Relaxed crystal structures

Mg8AlSn7As16 (I-4), relaxed in HSEsol:
{"group": "I-4", "cell": {"a": 8.547, "c": 23.376}, "sites": [["Mg", "4e", 0, 0, 0.2505], ["Mg", "4f", 0, 0.5, 0.0028], ["Mg", "8g", 0.2433, 0.2509, 0.1229], ["Al", "2a", 0, 0, 0], ["Sn", "2b", 0, 0, 0.5], ["Sn", "2c", 0, 0.5, 0.25], ["Sn", "2d", 0, 0.5, 0.75], ["Sn", "8g", 0.246, 0.7515, 0.1232], ["As", "8g", 0.0002, 0.2505, 0.5624], ["As", "8g", 0.0002, 0.7495, 0.813], ["As", "8g", 0.0018, 0.2513, 0.3134], ["As", "8g", 0.0027, 0.7623, 0.0585]]}

Mg8Sn7CAs16 (I-4), relaxed in HSEsol:
{"group": "I-4", "cell": {"a": 8.505, "c": 22.692}, "sites": [["Mg", "4e", 0, 0, 0.248], ["Mg", "4f", 0, 0.5, 0.0141], ["Mg", "8g", 0.2375, 0.2581, 0.6295], ["Sn", "2a", 0, 0, 0], ["Sn", "2b", 0, 0, 0.5], ["Sn", "2c", 0, 0.5, 0.25], ["Sn", "8g", 0.2314, 0.7343, 0.6306], ["C", "2d", 0, 0.5, 0.75], ["As", "8g", 0.0023, 0.2597, 0.5581], ["As", "8g", 0.003, 0.2476, 0.3127], ["As", "8g", 0.0048, 0.7655, 0.0726], ["As", "8g", 0.0056, 0.7016, 0.7976]]}

Mg8ZrSn7As16 (I-4), relaxed in HSEsol:
{"group": "I-4", "cell": {"a": 8.57, "c": 23.59}, "sites": [["Mg", "4e", 0, 0, 0.2479], ["Mg", "4f", 0, 0.5, 0.0015], ["Mg", "8g", 0.2451, 0.2517, 0.1237], ["Zr", "2a", 0, 0, 0], ["Sn", "2b", 0, 0, 0.5], ["Sn", "2c", 0, 0.5, 0.25], ["Sn", "2d", 0, 0.5, 0.75], ["Sn", "8g", 0.244, 0.7533, 0.6262], ["As", "8g", 0.0004, 0.2529, 0.8134], ["As", "8g", 0.0019, 0.2494, 0.5621], ["As", "8g", 0.002, 0.7514, 0.3113], ["As", "8g", 0.0102, 0.7532, 0.0626]]}

Mg8AlSn7As16 (I-4), relaxed in r2SCAN:
{"group": "I-4", "cell": {"a": 8.593, "c": 23.635}, "sites": [["Mg", "4e", 0, 0, 0.2508], ["Mg", "4f", 0, 0.5, 0.0027], ["Mg", "8g", 0.2435, 0.2507, 0.123], ["Al", "2a", 0, 0, 0], ["Sn", "2b", 0, 0, 0.5], ["Sn", "2c", 0, 0.5, 0.25], ["Sn", "2d", 0, 0.5, 0.75], ["Sn", "8g", 0.2456, 0.7518, 0.1231], ["As", "8g", 0.0011, 0.2507, 0.3136], ["As", "8g", 0.0009, 0.2514, 0.5624], ["As", "8g", 0.0011, 0.7506, 0.8129], ["As", "8g", 0.0015, 0.7622, 0.0583]]}

Mg8TiSn7As16 (I-4), relaxed in HSEsol:
{"group": "I-4", "cell": {"a": 8.555, "c": 23.38}, "sites": [["Mg", "4e", 0, 0, 0.251], ["Mg", "4f", 0, 0.5, 0.0021], ["Mg", "8g", 0.2428, 0.2491, 0.1222], ["Ti", "2a", 0, 0, 0], ["Sn", "2b", 0, 0, 0.5], ["Sn", "2c", 0, 0.5, 0.25], ["Sn", "2d", 0, 0.5, 0.75], ["Sn", "8g", 0.2474, 0.749, 0.6249], ["As", "8g", 0.0014, 0.2503, 0.5619], ["As", "8g", 0.0011, 0.7482, 0.3136], ["As", "8g", 0.0009, 0.7497, 0.8126], ["As", "8g", 0.0099, 0.7636, 0.0587]]}

Mg8Sn7BAs16 (I-4), relaxed in HSEsol:
{"group": "I-4", "cell": {"a": 8.501, "c": 22.876}, "sites": [["Mg", "4e", 0, 0, 0.2455], ["Mg", "4f", 0, 0.5, 0.0089], ["Mg", "8g", 0.2388, 0.2555, 0.8705], ["Sn", "2a", 0, 0, 0], ["Sn", "2b", 0, 0, 0.5], ["Sn", "2c", 0, 0.5, 0.25], ["Sn", "8g", 0.2365, 0.263, 0.6305], ["B", "2d", 0, 0.5, 0.75], ["As", "8g", 0.0004, 0.7531, 0.3123], ["As", "8g", 0.002, 0.2904, 0.7995], ["As", "8g", 0.0027, 0.7438, 0.5605], ["As", "8g", 0.0054, 0.24, 0.0695]]}

Mg8Sn7SiAs16 (I-4), relaxed in HSEsol:
{"group": "I-4", "cell": {"a": 8.545, "c": 23.222}, "sites": [["Mg", "4e", 0, 0, 0.249], ["Mg", "4f", 0, 0.5, 0.0049], ["Mg", "8g", 0.2453, 0.2534, 0.8727], ["Sn", "2a", 0, 0, 0], ["Sn", "2b", 0, 0, 0.5], ["Sn", "2c", 0, 0.5, 0.25], ["Sn", "8g", 0.243, 0.2548, 0.6271], ["Si", "2d", 0, 0.5, 0.75], ["As", "8g", 0.001, 0.7301, 0.8062], ["As", "8g", 0.0011, 0.7472, 0.5612], ["As", "8g", 0.0011, 0.7503, 0.3124], ["As", "8g", 0.0028, 0.2437, 0.0662]]}

Mg8Sn7GeAs16 (I-4), relaxed in HSEsol:
{"group": "I-4", "cell": {"a": 8.554, "c": 23.32}, "sites": [["Mg", "4e", 0, 0, 0.2494], ["Mg", "4f", 0, 0.5, 0.0035], ["Mg", "8g", 0.2471, 0.2528, 0.6264], ["Sn", "2a", 0, 0, 0], ["Sn", "2b", 0, 0, 0.5], ["Sn", "2c", 0, 0.5, 0.25], ["Sn", "8g", 0.2451, 0.7462, 0.6265], ["Ge", "2d", 0, 0.5, 0.75], ["As", "8g", 0.0001, 0.2517, 0.5615], ["As", "8g", 0.0003, 0.2643, 0.8082], ["As", "8g", 0.0014, 0.2502, 0.3125], ["As", "8g", 0.0021, 0.755, 0.0651]]}

Mg8GaSn7As16 (I-4), relaxed in HSEsol:
{"group": "I-4", "cell": {"a": 8.543, "c": 23.392}, "sites": [["Mg", "4e", 0, 0, 0.2509], ["Mg", "4f", 0, 0.5, 0.0024], ["Mg", "8g", 0.2445, 0.2502, 0.1232], ["Ga", "2a", 0, 0, 0], ["Sn", "2b", 0, 0, 0.5], ["Sn", "2c", 0, 0.5, 0.25], ["Sn", "2d", 0, 0.5, 0.75], ["Sn", "8g", 0.2453, 0.7518, 0.1231], ["As", "8g", 0.0001, 0.2502, 0.8128], ["As", "8g", 0.0003, 0.7495, 0.5624], ["As", "8g", 0.0014, 0.7626, 0.0585], ["As", "8g", 0.002, 0.2517, 0.3136]]}

BAs (F-43m), no spin, relaxed in HSEsol:
{"group": "F-43m", "cell": {"a": 4.747}, "sites": [["B", "4a", 0, 0, 0], ["As", "4c", 0.25, 0.25, 0.25]]}
